Relaxed structures from a DFT study of SiF2I2 adsorbed on Ni/Si-terminated NiSi(111)

They can include metastable forms and reference structures, such as a clean host or a free molecule. Learned potentials proposed many of the starting structures, and made any amorphous part.

A slab (F2I2Ni42Si49), relaxed in rev-vdW-DF2 with the first 51 atoms held:
95
Lattice="12.2077 0 0 -3.6401 9.4845 0 0 0 27.5" pbc="T T F"
Si 10.925 0.632 6
Si 5.643 3.794 6
Si 0.36 6.955 6
Ni 10.224 2.833 6.214
Ni 4.942 5.995 6.214
Ni -0.341 9.156 6.214
Si 5.426 0.475 6.349
Si 0.144 3.637 6.349
Si 7.069 6.798 6.349
Si 1.746 1.488 6.425
Si 8.671 4.65 6.425
Si 3.389 7.811 6.425
Ni 3.874 2.291 6.56
Ni -1.409 5.453 6.56
Ni 5.516 8.614 6.56
Si 8.455 1.331 6.774
Si 3.172 4.492 6.774
Si -2.11 7.654 6.774
Ni 6.365 2.25 7.511
Ni 1.083 5.412 7.511
Ni 8.008 8.573 7.511
Ni -0.119 1.743 7.78
Ni 6.806 4.905 7.78
Ni 1.523 8.066 7.78
Si 9.998 2.662 8.517
Si 4.716 5.824 8.517
Si -0.567 8.985 8.517
Ni 2.372 1.702 8.731
Ni 9.297 4.863 8.731
Ni 4.015 8.025 8.731
Si 6.102 0.357 8.942
Si 4.499 2.505 8.866
Si 0.82 3.518 8.942
Si -0.783 5.667 8.866
Si 7.745 6.68 8.942
Si 6.142 8.828 8.866
Ni 8.229 1.16 9.077
Ni 2.947 4.321 9.077
Ni -2.336 7.483 9.077
Si 0.603 0.2 9.291
Si 7.528 3.361 9.291
Si 2.246 6.522 9.291
Ni 10.721 1.119 10.028
Ni 5.438 4.28 10.028
Ni 0.156 7.441 10.028
Ni 4.236 0.612 10.296
Ni -1.046 3.773 10.296
Ni 5.879 6.934 10.296
Si 2.147 1.531 11.033
Si 9.072 4.692 11.033
Si 3.789 7.854 11.033
Ni 6.724 0.555 11.226
Ni 1.442 3.715 11.228
Ni 8.361 6.885 11.241
Si 8.86 1.349 11.411
Si 3.579 4.498 11.421
Si -1.705 7.662 11.417
Si 5.17 2.365 11.49
Si -0.109 5.524 11.489
Si 6.815 8.702 11.461
Ni 0.385 0.005 11.574
Ni 7.306 3.164 11.574
Ni 2.024 6.326 11.572
Si -0.318 2.225 11.796
Si 6.613 5.381 11.783
Si 1.326 8.547 11.798
Ni 9.766 3.136 12.548
Ni -0.794 9.457 12.537
Ni 4.47 6.296 12.553
Ni 4.933 8.944 12.832
Ni 3.286 2.61 12.862
Ni -1.987 5.77 12.858
Si 6.562 0.286 13.631
Si 1.273 3.454 13.636
Ni 5.725 2.518 13.717
Ni 0.433 5.684 13.723
Si 8.215 6.584 13.65
Ni 7.38 8.84 13.686
Si 0.945 0.043 13.933
Si 7.859 3.198 13.937
Si 2.565 6.349 13.941
Si 9.505 1.231 14.033
Ni -0.495 1.858 13.987
Si 4.215 4.391 14.042
Ni 6.423 5.014 13.973
Si -1.064 7.567 14.04
Ni 1.148 8.183 13.994
Si 5.862 7.231 14.145
Si 4.201 0.901 14.239
Si -1.085 4.062 14.246
I 4.337 7.69 16.962
I 8.393 7.266 17.466
F 6.034 4.952 17.724
Si 6.179 6.497 18.07
F 5.964 6.65 19.639

A slab (F2I2Ni42Si49), relaxed in rev-vdW-DF2 with the first 51 atoms held:
95
Lattice="12.2077 0 0 -3.6401 9.4845 0 0 0 27.5" pbc="T T F"
Si 10.925 0.632 6
Si 5.643 3.794 6
Si 0.36 6.955 6
Ni 10.224 2.833 6.214
Ni 4.942 5.995 6.214
Ni -0.341 9.156 6.214
Si 5.426 0.475 6.349
Si 0.144 3.637 6.349
Si 7.069 6.798 6.349
Si 1.746 1.488 6.425
Si 8.671 4.65 6.425
Si 3.389 7.811 6.425
Ni 3.874 2.291 6.56
Ni -1.409 5.453 6.56
Ni 5.516 8.614 6.56
Si 8.455 1.331 6.774
Si 3.172 4.492 6.774
Si -2.11 7.654 6.774
Ni 6.365 2.25 7.511
Ni 1.083 5.412 7.511
Ni 8.008 8.573 7.511
Ni -0.119 1.743 7.78
Ni 6.806 4.905 7.78
Ni 1.523 8.066 7.78
Si 9.998 2.662 8.517
Si 4.716 5.824 8.517
Si -0.567 8.985 8.517
Ni 2.372 1.702 8.731
Ni 9.297 4.863 8.731
Ni 4.015 8.025 8.731
Si 6.102 0.357 8.942
Si 4.499 2.505 8.866
Si 0.82 3.518 8.942
Si -0.783 5.667 8.866
Si 7.745 6.68 8.942
Si 6.142 8.828 8.866
Ni 8.229 1.16 9.077
Ni 2.947 4.321 9.077
Ni -2.336 7.483 9.077
Si 0.603 0.2 9.291
Si 7.528 3.361 9.291
Si 2.246 6.522 9.291
Ni 10.721 1.119 10.028
Ni 5.438 4.28 10.028
Ni 0.156 7.441 10.028
Ni 4.236 0.612 10.296
Ni -1.046 3.773 10.296
Ni 5.879 6.934 10.296
Si 2.147 1.531 11.033
Si 9.072 4.692 11.033
Si 3.789 7.854 11.033
Ni 6.724 0.553 11.228
Ni 1.435 3.723 11.241
Ni 8.367 6.878 11.226
Si 8.862 1.337 11.421
Si 3.578 4.5 11.417
Si -1.705 7.672 11.411
Si 5.174 2.363 11.489
Si -0.11 5.54 11.461
Si 6.813 8.688 11.49
Ni 0.381 0.002 11.574
Ni 7.306 3.164 11.572
Ni 2.027 6.328 11.574
Si -0.312 2.22 11.783
Si 6.609 5.385 11.798
Si 1.325 8.548 11.796
Ni 4.489 6.296 12.537
Ni -0.799 9.459 12.548
Ni 9.753 3.134 12.553
Ni -1.992 5.782 12.832
Ni 3.296 2.609 12.858
Ni 4.929 8.933 12.862
Si 6.556 0.292 13.636
Si 8.205 6.609 13.631
Ni 5.716 2.522 13.723
Si 1.29 3.422 13.65
Ni 0.455 5.678 13.686
Ni 7.367 8.841 13.717
Si 0.934 0.036 13.937
Si 7.848 3.187 13.94
Si 2.588 6.366 13.933
Si 9.498 1.229 14.042
Ni -0.502 1.852 13.973
Si 4.219 4.405 14.04
Ni 6.431 5.021 13.994
Si -1.06 7.553 14.033
Ni 1.148 8.18 13.987
Si -1.063 4.069 14.145
Si 4.197 0.9 14.246
Si 5.844 7.224 14.239
I 9.613 4.517 16.963
I 1.46 4.09 17.473
F 11.305 1.781 17.744
Si -0.755 3.328 18.081
F -0.971 3.493 19.648

A slab (F2I2Ni42Si49), relaxed in rev-vdW-DF2 with the first 51 atoms held:
95
Lattice="12.2077 0 0 -3.6401 9.4845 0 0 0 27.5" pbc="T T F"
Si 10.925 0.632 6
Si 5.643 3.794 6
Si 0.36 6.955 6
Ni 10.224 2.833 6.214
Ni 4.942 5.995 6.214
Ni -0.341 9.156 6.214
Si 5.426 0.475 6.349
Si 0.144 3.637 6.349
Si 7.069 6.798 6.349
Si 1.746 1.488 6.425
Si 8.671 4.65 6.425
Si 3.389 7.811 6.425
Ni 3.874 2.291 6.56
Ni -1.409 5.453 6.56
Ni 5.516 8.614 6.56
Si 8.455 1.331 6.774
Si 3.172 4.492 6.774
Si -2.11 7.654 6.774
Ni 6.365 2.25 7.511
Ni 1.083 5.412 7.511
Ni 8.008 8.573 7.511
Ni -0.119 1.743 7.78
Ni 6.806 4.905 7.78
Ni 1.523 8.066 7.78
Si 9.998 2.662 8.517
Si 4.716 5.824 8.517
Si -0.567 8.985 8.517
Ni 2.372 1.702 8.731
Ni 9.297 4.863 8.731
Ni 4.015 8.025 8.731
Si 6.102 0.357 8.942
Si 4.499 2.505 8.866
Si 0.82 3.518 8.942
Si -0.783 5.667 8.866
Si 7.745 6.68 8.942
Si 6.142 8.828 8.866
Ni 8.229 1.16 9.077
Ni 2.947 4.321 9.077
Ni -2.336 7.483 9.077
Si 0.603 0.2 9.291
Si 7.528 3.361 9.291
Si 2.246 6.522 9.291
Ni 10.721 1.119 10.028
Ni 5.438 4.28 10.028
Ni 0.156 7.441 10.028
Ni 4.236 0.612 10.296
Ni -1.046 3.773 10.296
Ni 5.879 6.934 10.296
Si 2.147 1.531 11.033
Si 9.072 4.692 11.033
Si 3.789 7.854 11.033
Ni 6.724 0.555 11.226
Ni 1.442 3.715 11.228
Ni 8.361 6.885 11.241
Si 8.86 1.349 11.411
Si 3.579 4.498 11.421
Si -1.705 7.662 11.417
Si 5.17 2.365 11.49
Si -0.109 5.524 11.489
Si 6.815 8.702 11.461
Ni 0.385 0.005 11.574
Ni 7.306 3.164 11.574
Ni 2.024 6.326 11.572
Si -0.318 2.225 11.796
Si 6.613 5.381 11.783
Si 1.326 8.547 11.798
Ni 9.766 3.136 12.548
Ni -0.794 9.457 12.537
Ni 4.47 6.295 12.553
Ni 4.933 8.944 12.833
Ni 3.286 2.61 12.862
Ni -1.987 5.77 12.858
Si 6.562 0.286 13.631
Si 1.274 3.454 13.636
Ni 5.725 2.518 13.717
Ni 0.434 5.683 13.723
Si 8.215 6.584 13.65
Ni 7.38 8.839 13.686
Si 0.945 0.043 13.933
Si 7.859 3.197 13.937
Si 2.566 6.349 13.94
Si 9.505 1.231 14.033
Ni -0.494 1.857 13.987
Si 4.216 4.391 14.041
Ni 6.423 5.014 13.973
Si -1.063 7.567 14.04
Ni 1.148 8.183 13.994
Si 5.862 7.231 14.144
Si 4.201 0.901 14.239
Si -1.085 4.062 14.246
I 4.335 7.676 16.962
I 8.391 7.247 17.467
F 6.03 4.933 17.717
Si 6.176 6.477 18.067
F 5.96 6.626 19.636

A slab (F2I2Ni42Si49), relaxed in rev-vdW-DF2 with the first 51 atoms held:
95
Lattice="12.2077 0 0 -3.6401 9.4845 0 0 0 27.5" pbc="T T F"
Si 10.925 0.632 6
Si 5.643 3.794 6
Si 0.36 6.955 6
Ni 10.224 2.833 6.214
Ni 4.942 5.995 6.214
Ni -0.341 9.156 6.214
Si 5.426 0.475 6.349
Si 0.144 3.637 6.349
Si 7.069 6.798 6.349
Si 1.746 1.488 6.425
Si 8.671 4.65 6.425
Si 3.389 7.811 6.425
Ni 3.874 2.291 6.56
Ni -1.409 5.453 6.56
Ni 5.516 8.614 6.56
Si 8.455 1.331 6.774
Si 3.172 4.492 6.774
Si -2.11 7.654 6.774
Ni 6.365 2.25 7.511
Ni 1.083 5.412 7.511
Ni 8.008 8.573 7.511
Ni -0.119 1.743 7.78
Ni 6.806 4.905 7.78
Ni 1.523 8.066 7.78
Si 9.998 2.662 8.517
Si 4.716 5.824 8.517
Si -0.567 8.985 8.517
Ni 2.372 1.702 8.731
Ni 9.297 4.863 8.731
Ni 4.015 8.025 8.731
Si 6.102 0.357 8.942
Si 4.499 2.505 8.866
Si 0.82 3.518 8.942
Si -0.783 5.667 8.866
Si 7.745 6.68 8.942
Si 6.142 8.828 8.866
Ni 8.229 1.16 9.077
Ni 2.947 4.321 9.077
Ni -2.336 7.483 9.077
Si 0.603 0.2 9.291
Si 7.528 3.361 9.291
Si 2.246 6.522 9.291
Ni 10.721 1.119 10.028
Ni 5.438 4.28 10.028
Ni 0.156 7.441 10.028
Ni 4.236 0.612 10.296
Ni -1.046 3.773 10.296
Ni 5.879 6.934 10.296
Si 2.147 1.531 11.033
Si 9.072 4.692 11.033
Si 3.789 7.854 11.033
Ni 6.718 0.563 11.243
Ni 1.441 3.717 11.223
Ni 8.368 6.876 11.226
Si 8.861 1.341 11.416
Si 3.577 4.512 11.408
Si -1.703 7.661 11.422
Si 5.173 2.38 11.461
Si -0.113 5.526 11.491
Si 6.817 8.685 11.491
Ni 0.382 0.005 11.576
Ni 7.31 3.168 11.577
Ni 2.023 6.325 11.574
Si -0.317 2.225 11.798
Si 6.608 5.389 11.796
Si 1.329 8.542 11.782
Ni 9.77 3.136 12.54
Ni 4.485 6.298 12.547
Ni -0.815 9.457 12.557
Ni 3.29 2.623 12.827
Ni -1.997 5.772 12.862
Ni 4.937 8.932 12.858
Si 1.279 3.449 13.627
Si 8.197 6.622 13.634
Si 6.573 0.263 13.652
Ni 5.737 2.516 13.691
Ni 0.444 5.681 13.718
Ni 7.356 8.848 13.725
Si 0.921 0.031 13.948
Si 7.868 3.201 13.94
Si 2.578 6.363 13.934
Si 9.5 1.244 14.037
Ni -0.497 1.863 13.994
Si 4.222 4.393 14.029
Ni 6.432 5.02 13.986
Si -1.068 7.551 14.042
Ni 1.138 8.177 13.971
Si 4.218 0.912 14.142
Si -1.081 4.066 14.24
Si 5.838 7.225 14.254
I 2.694 1.37 16.934
I 6.587 0.184 17.528
F 5.35 3.257 17.568
Si 4.862 1.81 18.013
F 4.602 1.863 19.581
